Relaxed structures: I-42m Zr3GeO8(101) on P3121 GaPO4(10-10)

2 cells of Zr3GeO8(101) on 1 of GaPO4(10-10), with [010] along [1-210]; the film is strained by −3.3% and −4.8% in the plane and +5.0% along its normal. The learned potential PET-MAD placed the film on the substrate, for up to three pairs of terminations. DFT then relaxed up to 6 Å on each side of the interface, with the rest of the substrate held and the rest of the film rigid, and the same atoms of each slab alone.

The interface (15 Ga, 8 Ge, 124 O, 15 P and 24 Zr atoms), relaxed in r2SCAN+rVV10:
186
Lattice="4.8423 0 0 0 11.0317 0 0 0 56" pbc="T T F"
O 4.493 2.232 6.936
O 2.364 1.399 8.071
P 3.863 1.833 8.18
O 4.492 0.606 8.969
Ga 1.389 0.32 9.053
O 3.915 2.981 9.289
O 3.604 8.827 9.254
O 1.82 10.299 10.402
P 2.81 9.055 10.456
O 1.912 7.865 10.882
Ga 3.429 2.827 10.966
O 1.737 2.086 11.129
O 3.676 9.445 11.741
O 3.671 4.29 11.946
O 4.412 1.424 12.16
O 4.296 6.685 12.268
Ga 1.127 7.382 12.408
P 1.09 1.75 12.485
Ga 3.424 10.819 12.834
P 3.524 5.516 12.859
O 2.058 5.906 13.042
O 1.767 0.549 13.131
O 1.188 2.978 13.375
O 1.146 8.8 13.593
O 4.077 5.123 14.241
O 4.194 10.399 14.432
Ga 0.229 3.677 14.765
P 0.236 9.193 14.765
O 4.194 7.987 15.098
O 4.077 2.231 15.289
O 1.139 9.586 15.937
O 1.246 4.31 16.134
O 2.047 1.446 16.461
O 1.823 6.722 16.467
P 3.514 1.839 16.657
Ga 3.517 7.354 16.663
Ga 1.096 0 17.06
P 1.093 5.516 17.066
O 4.245 0.633 17.257
O 4.468 5.908 17.262
O 3.668 3.044 17.59
O 3.561 8.8 17.786
O 1.656 5.123 18.434
O 1.773 10.399 18.625
Ga 2.65 3.677 18.959
P 2.657 9.193 18.959
O 1.773 7.987 19.292
O 1.656 2.231 19.482
O 3.561 9.586 20.131
O 3.668 4.31 20.327
O 4.468 1.446 20.655
O 4.245 6.722 20.66
P 1.093 1.839 20.851
Ga 1.096 7.354 20.857
Ga 3.517 0 21.254
P 3.514 5.516 21.259
O 1.823 0.633 21.45
O 2.047 5.908 21.456
O 1.246 3.044 21.783
O 1.139 8.8 21.98
O 4.077 5.123 22.628
O 4.194 10.399 22.819
Ga 0.229 3.677 23.152
P 0.236 9.193 23.152
O 4.194 7.987 23.485
O 4.077 2.231 23.676
O 1.308 4.413 24.405
O 1.042 9.485 24.416
O 2.691 0.429 24.62
O 1.968 6.869 24.617
P 3.642 1.547 24.987
Ga 3.615 7.496 25.131
P 1.258 5.681 25.268
O 4.651 6.045 25.598
Ga 1.306 10.814 25.62
O 0.004 1.045 25.794
O 2.779 2.463 25.879
O 3.771 8.806 26.43
O 2.058 5.363 26.542
Ga 2.948 3.863 26.943
O 4.802 3.821 27.34
O 1.885 10.24 27.253
P 2.834 9.083 27.645
O 2.027 7.786 27.835
P 4.555 4.433 28.74
O 2.983 4.267 28.816
O 0.062 5.918 28.767
O 3.586 9.441 28.923
Ga 1.509 6.894 29.329
O 0.394 3.649 29.826
O 0.912 8.171 30.51
O 2.966 2.367 30.696
O 2.522 6.073 30.653
Zr 4.351 9.662 30.921
O 0.379 0.331 30.964
Zr 2.012 4.022 31.056
O 0.539 5.54 32.039
O 2.964 10.899 31.972
Zr 4.16 1.672 32.063
Zr 1.713 7.299 32.266
O 3.432 8.358 32.374
O 0.872 2.97 32.508
O 3.19 3.893 32.804
O 0.808 9.285 32.787
Ge 1.891 10.577 33.306
Ge 4.346 5.077 33.366
O 0.797 0.766 33.882
O 3.195 6.319 33.861
O 3.322 1.581 34.026
O 0.902 7.12 34.142
Zr 1.751 2.782 34.376
Zr 4.159 8.323 34.395
O 2.95 10.105 34.629
O 0.521 4.616 34.706
O 2.866 4.147 35.489
O 0.44 9.668 35.488
Zr 4.281 0.477 35.686
Zr 1.87 5.979 35.73
O 0.458 2.295 35.899
O 2.892 7.814 35.916
O 2.938 1.83 36.727
O 0.517 7.346 36.727
Zr 4.186 3.652 36.968
Zr 1.765 9.168 36.968
O 0.904 4.884 37.327
O 3.325 10.4 37.327
O 0.796 0.189 37.501
O 3.217 5.704 37.501
Ge 1.874 1.448 38.079
Ge 4.295 6.964 38.079
O 0.797 2.71 38.657
O 3.219 8.226 38.657
O 3.326 3.532 38.832
O 0.905 9.047 38.832
Zr 1.764 4.761 39.188
Zr 4.185 10.277 39.188
O 2.936 1.068 39.433
O 0.515 6.584 39.433
O 0.437 0.649 40.238
O 2.859 6.165 40.238
Zr 4.278 2.479 40.45
Zr 1.857 7.995 40.45
O 0.439 4.308 40.664
O 2.86 9.824 40.664
O 2.938 3.89 41.469
O 0.517 9.406 41.469
Zr 1.765 0.196 41.71
Zr 4.186 5.712 41.71
O 3.325 1.427 42.069
O 0.904 6.943 42.069
O 0.796 2.248 42.242
O 3.217 7.764 42.242
Ge 1.874 3.508 42.821
Ge 4.295 9.024 42.821
O 0.797 4.77 43.399
O 3.219 10.286 43.399
O 0.905 0.075 43.574
O 3.326 5.591 43.574
Zr 4.156 1.285 43.922
Zr 1.735 6.801 43.922
O 3.02 3.11 44.083
O 0.599 8.626 44.083
O 0.498 2.616 45.04
O 2.919 8.132 45.04
Zr 4.299 4.461 45.172
Zr 1.877 9.977 45.172
O 2.869 0.759 45.435
O 0.448 6.275 45.435
O 0.556 0.219 46.405
O 2.978 5.735 46.405
Zr 1.682 2.02 46.611
Zr 4.103 7.536 46.611
O 3.296 3.24 46.657
O 0.875 8.756 46.657
O 0.697 4.189 47.146
O 3.118 9.705 47.146
Ge 1.931 5.321 47.785
Ge 4.353 10.836 47.785
O 3.341 1.165 48.246
O 0.92 6.681 48.246
Zr 4.117 3.067 48.433
Zr 1.695 8.582 48.433
O 0.975 2.094 48.508
O 3.396 7.61 48.508
O 2.87 4.582 49.065
O 0.449 10.098 49.065

The strained slab of I-42m Zr3GeO8(101) alone (8 Ge, 64 O and 24 Zr atoms), relaxed in r2SCAN+rVV10:
96
Lattice="4.8423 0 0 0 11.0317 0 0 0 32" pbc="T T F"
O 3.292 2.698 6.731
O 0.871 8.214 6.732
O 0.366 0.398 7.163
O 2.787 5.914 7.163
Zr 2.098 4.117 7.405
Zr 4.519 9.633 7.405
O 0.516 5.463 8.174
O 2.938 10.978 8.174
Zr 4.149 1.722 8.25
Zr 1.728 7.237 8.25
O 0.957 2.891 8.671
O 3.378 8.407 8.671
O 3.232 3.853 9.086
O 0.811 9.369 9.086
Ge 4.375 5.122 9.575
Ge 1.953 10.638 9.575
O 0.809 0.783 10.144
O 3.23 6.299 10.144
O 3.327 1.558 10.237
O 0.905 7.074 10.238
Zr 1.761 2.76 10.629
Zr 4.183 8.276 10.629
O 0.558 4.583 10.877
O 2.979 10.099 10.877
O 2.87 4.136 11.722
O 0.449 9.652 11.722
Zr 4.296 0.462 11.921
Zr 1.875 5.978 11.921
O 0.46 2.292 12.134
O 2.881 7.808 12.134
O 2.939 1.825 12.945
O 0.518 7.34 12.945
Zr 4.187 3.646 13.186
Zr 1.766 9.162 13.186
O 0.905 4.878 13.544
O 3.326 10.394 13.544
O 0.796 0.183 13.718
O 3.218 5.699 13.718
Ge 1.875 1.442 14.296
Ge 4.296 6.958 14.296
O 0.798 2.705 14.874
O 3.219 8.221 14.874
O 3.327 3.526 15.049
O 0.906 9.042 15.049
Zr 1.764 4.755 15.405
Zr 4.186 10.271 15.405
O 2.937 1.063 15.65
O 0.515 6.579 15.65
O 0.438 0.643 16.455
O 2.859 6.159 16.455
Zr 4.279 2.473 16.668
Zr 1.858 7.989 16.668
O 0.44 4.303 16.881
O 2.861 9.819 16.881
O 2.939 3.884 17.687
O 0.518 9.4 17.687
Zr 1.766 0.19 17.928
Zr 4.187 5.706 17.928
O 3.326 1.422 18.286
O 0.905 6.938 18.286
O 0.796 2.242 18.46
O 3.218 7.758 18.46
Ge 1.875 3.502 19.038
Ge 4.296 9.018 19.038
O 0.798 4.764 19.616
O 3.219 10.28 19.616
O 0.906 0.07 19.791
O 3.327 5.585 19.791
Zr 4.157 1.279 20.14
Zr 1.736 6.795 20.14
O 3.021 3.104 20.3
O 0.6 8.62 20.3
O 0.499 2.611 21.258
O 2.92 8.127 21.258
Zr 4.299 4.455 21.39
Zr 1.878 9.971 21.39
O 2.87 0.753 21.653
O 0.449 6.269 21.653
O 0.557 0.213 22.622
O 2.978 5.729 22.622
Zr 1.683 2.014 22.829
Zr 4.104 7.53 22.829
O 3.297 3.234 22.875
O 0.875 8.75 22.875
O 0.698 4.183 23.363
O 3.119 9.699 23.363
Ge 1.932 5.315 24.002
Ge 4.353 10.831 24.002
O 3.342 1.16 24.463
O 0.921 6.675 24.463
O 0.976 2.088 24.726
Zr 4.117 3.061 24.651
O 3.397 7.604 24.726
Zr 1.696 8.577 24.651
O 2.871 4.576 25.282
O 0.45 10.092 25.282

The interface (15 Ga, 8 Ge, 124 O, 15 P and 24 Zr atoms), relaxed in r2SCAN+rVV10:
186
Lattice="4.8423 0 0 0 11.0317 0 0 0 56" pbc="T T F"
O 4.493 2.232 6.689
O 2.364 1.399 7.824
P 3.863 1.833 7.933
O 4.492 0.606 8.723
Ga 1.389 0.32 8.806
O 3.915 2.981 9.042
O 3.604 8.827 9.007
P 2.81 9.055 10.209
O 1.82 10.299 10.156
O 1.912 7.865 10.635
Ga 3.429 2.827 10.719
O 1.737 2.086 10.882
O 3.676 9.445 11.495
O 3.671 4.29 11.699
O 4.412 1.424 11.914
O 4.296 6.685 12.021
P 1.09 1.75 12.238
Ga 1.127 7.382 12.161
P 3.524 5.516 12.612
Ga 3.424 10.819 12.587
O 2.058 5.906 12.795
O 1.767 0.549 12.884
O 1.188 2.978 13.128
O 1.146 8.8 13.346
O 4.077 5.123 13.994
O 4.194 10.399 14.185
Ga 0.229 3.677 14.518
P 0.236 9.193 14.518
O 4.194 7.987 14.851
O 4.077 2.231 15.042
O 1.139 9.586 15.69
O 1.246 4.31 15.887
O 2.047 1.446 16.214
O 1.823 6.722 16.22
P 3.514 1.839 16.41
Ga 3.517 7.354 16.416
Ga 1.096 0 16.813
P 1.093 5.516 16.819
O 4.245 0.633 17.01
O 4.468 5.908 17.015
O 3.668 3.044 17.343
O 3.561 8.8 17.539
O 1.656 5.123 18.188
O 1.773 10.399 18.378
Ga 2.65 3.677 18.712
P 2.657 9.193 18.712
O 1.773 7.987 19.045
O 1.656 2.231 19.236
O 3.561 9.586 19.884
O 3.668 4.31 20.08
O 4.468 1.446 20.408
O 4.245 6.722 20.413
P 1.093 1.839 20.604
Ga 1.096 7.354 20.61
Ga 3.517 0 21.007
P 3.514 5.516 21.013
O 1.823 0.633 21.203
O 2.047 5.908 21.209
O 1.246 3.044 21.537
O 1.139 8.8 21.733
O 4.077 5.123 22.381
O 4.194 10.399 22.572
Ga 0.229 3.677 22.905
P 0.236 9.193 22.905
O 4.194 7.987 23.238
O 4.077 2.231 23.429
O 1.136 9.572 24.094
O 1.239 4.491 24.174
O 1.729 6.947 24.508
O 2.1 1.262 24.561
P 3.53 1.752 24.783
Ga 3.397 7.682 24.875
P 1.045 5.709 25.077
O 4.343 5.974 25.297
O 4.347 0.633 25.415
Ga 1.168 10.916 25.376
O 3.551 2.968 25.696
O 3.741 8.852 26.189
Ga 3.298 4.584 26.365
O 1.659 5.347 26.424
O 1.927 10.413 26.921
P 2.859 9.283 27.475
O 2.002 8.036 27.75
O 4.144 4.421 27.858
O 3.68 9.737 28.639
O 4.633 6.713 28.736
P 4.021 5.356 29.091
O 2.477 5.608 29.314
Ga 1.427 7.312 29.358
O 4.753 4.56 30.113
O 1.094 8.536 30.657
O 2.786 2.997 30.819
Zr 4.086 10.189 31.142
O 2.464 0.103 31.346
Zr 1.722 4.62 31.305
O 0.047 1.029 31.447
O 2.888 6.554 31.669
O 0.526 6.271 31.769
Ge 3.901 2.374 32.01
Ge 1.633 7.708 32.26
O 0.228 3.631 32.573
O 2.765 9.031 32.728
O 0.147 9.927 32.903
O 2.554 4.477 33.125
Zr 1.716 0.128 33.237
Zr 4.155 5.732 33.304
O 2.877 1.963 33.4
O 0.664 7.592 33.79
O 0.538 1.486 34.299
O 3.076 6.984 34.442
Zr 1.582 3.29 34.603
Zr 4.019 8.848 34.62
O 2.997 10.689 34.745
O 0.534 5.102 34.811
O 0.493 10.224 35.642
O 2.847 4.663 35.705
Zr 4.125 0.992 35.863
Zr 1.66 6.508 35.861
O 2.503 2.164 36.182
O 0.116 7.748 36.281
O 0.196 2.997 36.391
O 2.638 8.547 36.38
Ge 3.965 4.253 36.987
Ge 1.544 9.769 36.987
O 2.621 -0.001 37.565
O 0.199 5.515 37.565
O 0.092 0.821 37.74
O 2.513 6.336 37.74
Zr 1.654 2.05 38.096
Zr 4.076 7.566 38.096
O 2.903 3.873 38.341
O 0.482 9.389 38.341
O 0.559 3.454 39.146
O 2.981 8.97 39.146
Zr 1.561 5.284 39.359
Zr 3.982 10.8 39.359
O 2.979 1.597 39.572
O 0.558 7.113 39.572
O 0.48 1.179 40.378
O 2.901 6.695 40.378
Zr 4.074 3.001 40.619
Zr 1.653 8.517 40.619
O 2.514 4.232 40.977
O 0.093 9.748 40.977
O 0.201 5.053 41.151
O 2.622 10.569 41.151
Ge 1.544 0.797 41.729
Ge 3.965 6.313 41.729
O 2.621 2.059 42.307
O 0.199 7.575 42.307
O 0.092 2.88 42.482
O 2.513 8.396 42.482
Zr 1.654 4.109 42.838
Zr 4.076 9.625 42.838
O 0.482 0.417 43.083
O 2.903 5.933 43.083
O 0.543 5.466 43.895
O 2.964 10.982 43.895
Zr 3.967 1.778 44.1
Zr 1.546 7.294 44.1
O 2.972 3.62 44.302
O 0.551 9.135 44.302
O 0.435 3.174 45.148
O 2.856 8.69 45.148
Zr 4.078 4.997 45.392
Zr 1.657 10.513 45.392
O 0.089 0.679 45.784
O 2.51 6.195 45.784
O 2.612 1.462 45.879
O 0.19 6.978 45.879
Ge 1.46 2.631 46.445
Ge 3.881 8.147 46.445
O 2.592 3.909 46.944
O 0.171 9.425 46.944
O 0.034 4.869 47.353
O 2.455 10.385 47.353
Zr 4.107 0.514 47.771
O 0.471 2.296 47.846
Zr 1.685 6.03 47.771
O 2.892 7.812 47.846
Zr 3.735 3.639 48.613
Zr 1.314 9.155 48.613
O 3.052 1.84 48.874
O 0.63 7.356 48.874
O 2.549 5.057 49.305
O 0.127 10.573 49.305

The strained slab of I-42m Zr3GeO8(101) alone (8 Ge, 64 O and 24 Zr atoms), relaxed in r2SCAN+rVV10:
96
Lattice="4.8423 0 0 0 11.0317 0 0 0 32" pbc="T T F"
O 2.892 3.147 6.725
O 0.471 8.662 6.725
O 2.366 0.142 7.308
Zr 1.65 4.676 7.327
O 4.788 5.658 7.308
Zr 4.072 10.192 7.327
O 0.004 1.057 7.525
O 2.426 6.573 7.526
Ge 3.836 2.41 7.997
Ge 1.415 7.926 7.997
O 0.223 3.547 8.641
O 2.644 9.063 8.641
O 2.46 4.508 9.107
O 0.038 10.025 9.107
Zr 1.655 0.204 9.188
Zr 4.076 5.72 9.188
O 2.795 2.009 9.387
O 0.374 7.525 9.388
O 0.468 1.471 10.347
O 2.889 6.987 10.348
Zr 1.467 3.289 10.595
Zr 3.888 8.805 10.595
O 0.429 5.13 10.75
O 2.85 10.646 10.75
O 2.755 4.639 11.697
O 0.334 10.155 11.696
Zr 4.028 0.945 11.855
Zr 1.607 6.461 11.855
O 2.431 2.148 12.184
O 0.01 7.664 12.184
O 0.123 2.986 12.381
O 2.544 8.501 12.382
Ge 3.885 4.225 12.975
Ge 1.463 9.741 12.975
O 0.119 5.487 13.553
O 2.54 11.003 13.553
O 0.011 0.792 13.728
O 2.433 6.308 13.728
Zr 1.574 2.022 14.083
Zr 3.995 7.537 14.083
O 2.823 3.845 14.328
O 0.402 9.361 14.328
O 0.479 3.426 15.134
O 2.9 8.941 15.134
Zr 1.481 5.256 15.346
Zr 3.902 10.772 15.346
O 2.898 1.569 15.559
O 0.477 7.085 15.559
O 0.399 1.151 16.365
O 2.821 6.667 16.365
Zr 3.994 2.972 16.606
Zr 1.573 8.488 16.606
O 2.434 4.204 16.964
O 0.012 9.72 16.964
O 0.121 5.025 17.138
O 2.542 10.541 17.138
Ge 1.463 0.769 17.716
Ge 3.885 6.284 17.716
O 2.54 2.031 18.294
O 0.119 7.547 18.294
O 0.011 2.852 18.47
O 2.433 8.368 18.47
Zr 1.574 4.081 18.825
Zr 3.995 9.597 18.825
O 0.402 0.389 19.07
O 2.823 5.905 19.07
O 0.462 5.438 19.882
O 2.883 10.954 19.882
Zr 3.887 1.75 20.087
Zr 1.466 7.266 20.087
O 2.892 3.591 20.289
O 0.471 9.107 20.289
O 0.354 3.146 21.135
O 2.776 8.662 21.135
Zr 3.998 4.969 21.38
Zr 1.576 10.485 21.38
O 0.008 0.651 21.771
O 2.429 6.167 21.771
O 2.531 1.434 21.866
O 0.11 6.949 21.866
Ge 1.38 2.603 22.433
Ge 3.801 8.119 22.433
O 2.512 3.881 22.931
O 0.09 9.397 22.931
O 4.796 4.841 23.34
O 2.375 10.357 23.34
Zr 4.026 0.486 23.758
O 0.391 2.268 23.833
Zr 1.605 6.002 23.758
O 2.812 7.784 23.833
Zr 3.654 3.611 24.6
Zr 1.233 9.127 24.6
O 2.971 1.812 24.862
O 0.55 7.327 24.862
O 2.468 5.029 25.292
O 0.047 10.545 25.292

The interface (15 Ga, 8 Ge, 124 O, 15 P and 24 Zr atoms), relaxed in r2SCAN+rVV10:
186
Lattice="4.8423 0 0 0 11.0317 0 0 0 56" pbc="T T F"
O 4.493 2.232 6.507
O 2.364 1.399 7.641
P 3.863 1.833 7.751
O 4.492 0.606 8.54
Ga 1.389 0.32 8.623
O 3.604 8.827 8.824
O 3.915 2.981 8.859
P 2.81 9.055 10.027
O 1.82 10.299 9.973
Ga 3.429 2.827 10.537
O 1.912 7.865 10.453
O 1.737 2.086 10.7
O 3.676 9.445 11.312
O 3.671 4.29 11.517
O 4.412 1.424 11.731
O 4.296 6.685 11.838
Ga 1.127 7.382 11.979
P 1.09 1.75 12.056
P 3.524 5.516 12.429
Ga 3.424 10.819 12.404
O 2.058 5.906 12.613
O 1.767 0.549 12.702
O 1.188 2.978 12.946
O 1.146 8.8 13.163
O 4.077 5.123 13.812
O 4.194 10.399 14.002
Ga 0.229 3.677 14.335
P 0.236 9.193 14.335
O 4.194 7.987 14.669
O 4.077 2.231 14.859
O 1.139 9.586 15.508
O 1.246 4.31 15.704
O 2.047 1.446 16.032
O 1.823 6.722 16.037
P 3.514 1.839 16.228
Ga 3.517 7.354 16.234
Ga 1.096 0 16.631
P 1.093 5.516 16.637
O 4.245 0.633 16.827
O 4.468 5.908 16.833
O 3.668 3.044 17.16
O 3.561 8.8 17.357
O 1.656 5.123 18.005
O 1.773 10.399 18.196
Ga 2.65 3.677 18.529
P 2.657 9.193 18.529
O 1.773 7.987 18.862
O 1.656 2.231 19.053
O 3.561 9.586 19.701
O 3.668 4.31 19.898
O 4.468 1.446 20.225
O 4.245 6.722 20.231
P 1.093 1.839 20.422
Ga 1.096 7.354 20.427
Ga 3.517 0 20.824
P 3.514 5.516 20.83
O 1.823 0.633 21.021
O 2.047 5.908 21.026
O 1.246 3.044 21.354
O 1.139 8.8 21.55
O 4.077 5.123 22.199
O 4.194 10.399 22.39
Ga 0.229 3.677 22.723
P 0.236 9.193 22.723
O 4.194 7.987 23.056
O 4.077 2.231 23.247
O 1.329 4.447 23.925
O 1.141 9.582 23.906
O 1.849 6.873 24.344
O 2.078 1.451 24.502
P 3.568 1.786 24.626
Ga 3.513 7.596 24.731
P 1.195 5.614 24.893
O 4.294 0.556 25.149
Ga 1.169 10.984 25.115
O 4.497 5.896 25.193
O 3.842 2.954 25.577
O 3.622 8.853 26.006
O 1.829 5.166 26.2
Ga 3.535 4.52 26.349
O 1.881 10.507 26.686
O 1.577 8.059 27.181
P 2.591 9.212 27.173
O 4.03 4.369 28.04
O 4.211 6.844 28.005
O 3.207 9.446 28.522
O 2.092 5.715 28.812
P 3.607 5.671 28.816
Ga 1.034 7.26 28.782
O 4.335 5.694 30.131
O 1.317 8.046 30.35
O 3.61 2.761 30.59
O 3.808 0.132 30.77
Zr 2.816 9.512 30.824
Zr 0.119 3.925 31.289
O 1.688 5.474 31.655
O 1.523 10.749 31.781
Zr 2.847 1.383 32.01
O 4.18 8.749 32.057
O 1.559 2.987 32.264
Zr 0.508 6.973 32.351
O 4.207 5.229 32.586
O 3.976 2.825 33.172
O 1.732 8.486 33.189
Zr 2.523 4.504 33.395
Zr 0.363 10.167 33.418
O 3.602 0.316 33.666
O 1.284 1.128 33.997
O 1.599 6.189 34.089
O 4.134 7.079 34.15
Ge 0.175 2.368 34.541
Ge 2.637 7.875 34.643
O 1.19 3.728 35.006
O 3.574 9.31 35.173
O 3.51 4.586 35.303
O 1.068 10.07 35.304
Zr 2.693 0.208 35.626
Zr 0.238 5.799 35.667
O 3.89 2.046 35.839
O 1.569 7.665 36.048
O 1.567 1.637 36.72
O 3.989 7.153 36.72
Zr 2.569 3.467 36.933
Zr 0.148 8.983 36.933
O 1.566 5.296 37.146
O 3.987 10.812 37.146
O 3.909 4.878 37.952
O 1.488 10.394 37.952
Zr 0.24 1.184 38.193
Zr 2.661 6.7 38.193
O 3.522 2.415 38.551
O 1.101 7.931 38.551
O 1.209 3.236 38.725
O 3.63 8.752 38.725
Ge 0.131 4.496 39.303
Ge 2.552 10.012 39.303
O 3.629 0.242 39.881
O 1.208 5.758 39.881
O 1.1 1.063 40.056
O 3.521 6.579 40.056
Zr 2.663 2.292 40.412
Zr 0.241 7.808 40.412
O 3.911 4.116 40.657
O 1.49 9.632 40.657
O 1.567 3.696 41.462
O 3.989 9.212 41.462
Zr 0.148 0.011 41.675
Zr 2.569 5.527 41.675
O 3.987 1.84 41.888
O 1.566 7.356 41.888
O 1.488 1.422 42.694
O 3.909 6.937 42.694
Zr 0.24 3.243 42.935
Zr 2.661 8.759 42.935
O 3.522 4.475 43.293
O 1.101 9.991 43.293
O 1.209 5.296 43.467
O 3.63 10.812 43.467
Ge 2.532 1.015 44.041
Ge 0.111 6.531 44.041
O 3.556 2.294 44.653
O 1.135 7.809 44.653
O 1.014 3.155 44.908
O 3.436 8.67 44.908
O 1.322 0.602 45.223
Zr 2.649 4.328 45.151
O 3.743 6.117 45.223
Zr 0.228 9.844 45.151
O 3.877 0.123 46.293
O 1.456 5.638 46.293
Zr 0.154 1.895 46.477
Zr 2.575 7.411 46.477
O 3.861 3.75 46.836
O 1.44 9.266 46.836
O 1.241 0.888 47.724
O 3.662 6.404 47.724
O 1.393 3.479 48.011
O 3.814 8.995 48.011
Zr 0.349 5.36 48.104
Zr 2.77 10.876 48.104
O 3.688 1.66 48.48
Ge 3.058 3.291 48.45
O 1.266 7.176 48.48
Ge 0.637 8.807 48.45
O 3.922 4.365 49.47
O 1.501 9.881 49.47

The strained slab of I-42m Zr3GeO8(101) alone (8 Ge, 64 O and 24 Zr atoms), relaxed in r2SCAN+rVV10:
96
Lattice="4.8423 0 0 0 11.0317 0 0 0 32" pbc="T T F"
O 3.512 2.56 6.516
O 1.094 8.075 6.515
O 0.842 5.481 6.685
O 3.266 10.998 6.689
Zr 4.741 3.864 7.249
Zr 2.322 9.38 7.25
Zr 2.639 1.393 7.924
O 3.509 5.343 7.936
Zr 0.22 6.908 7.921
O 1.088 10.858 7.936
O 1.485 3.165 8.292
O 3.908 8.679 8.292
O 3.873 2.888 9.165
O 1.453 8.404 9.165
Zr 2.511 4.603 9.515
Zr 0.09 10.118 9.514
O 3.346 0.298 9.65
O 0.924 5.815 9.649
O 1.064 1.098 10.116
O 3.484 6.613 10.117
Ge 0.007 2.383 10.568
Ge 2.428 7.899 10.568
O 1.052 3.679 11.126
O 3.473 9.194 11.126
O 3.381 4.43 11.359
O 0.96 9.946 11.359
Zr 2.502 0.184 11.627
Zr 0.08 5.7 11.626
O 3.72 1.977 11.857
O 1.299 7.493 11.857
O 1.393 1.537 12.738
O 3.815 7.053 12.738
Zr 2.395 3.368 12.95
Zr 4.816 8.883 12.95
O 1.392 5.197 13.164
O 3.813 10.713 13.164
O 3.735 4.778 13.969
O 1.314 10.294 13.969
Zr 0.066 1.084 14.21
Zr 2.487 6.6 14.21
O 3.348 2.316 14.569
O 0.927 7.832 14.569
O 1.035 3.137 14.743
O 3.456 8.652 14.743
Ge 4.799 4.396 15.321
Ge 2.378 9.912 15.321
O 3.455 0.143 15.899
O 1.034 5.658 15.899
O 0.926 0.964 16.074
O 3.347 6.48 16.074
Zr 2.489 2.193 16.43
Zr 0.067 7.709 16.43
O 3.737 4.016 16.675
O 1.316 9.532 16.675
O 1.393 3.597 17.48
O 3.815 9.113 17.48
Zr 2.395 5.427 17.692
Zr 4.816 10.943 17.692
O 3.813 1.741 17.906
O 1.392 7.256 17.906
O 1.314 1.322 18.711
O 3.735 6.838 18.711
Zr 0.066 3.144 18.952
Zr 2.487 8.66 18.952
O 3.348 4.375 19.311
O 0.927 9.891 19.311
O 1.035 5.196 19.485
O 3.456 10.712 19.485
Ge 2.358 0.915 20.059
Ge 4.779 6.431 20.059
O 3.382 2.194 20.67
O 0.961 7.71 20.67
O 0.84 3.055 20.926
O 3.261 8.571 20.926
O 1.148 0.502 21.24
Zr 2.475 4.229 21.169
O 3.569 6.018 21.24
Zr 0.054 9.745 21.169
O 3.703 0.023 22.311
O 1.282 5.539 22.311
Zr 4.822 1.795 22.495
Zr 2.401 7.311 22.495
O 3.687 3.651 22.854
O 1.266 9.167 22.854
O 1.067 0.788 23.741
O 3.488 6.304 23.741
O 1.219 3.379 24.029
O 3.64 8.895 24.029
Zr 0.175 5.26 24.122
Zr 2.596 10.776 24.122
O 3.514 1.56 24.498
Ge 2.885 3.191 24.468
O 1.092 7.076 24.498
Ge 0.463 8.707 24.468
O 3.748 4.266 25.487
O 1.327 9.782 25.487
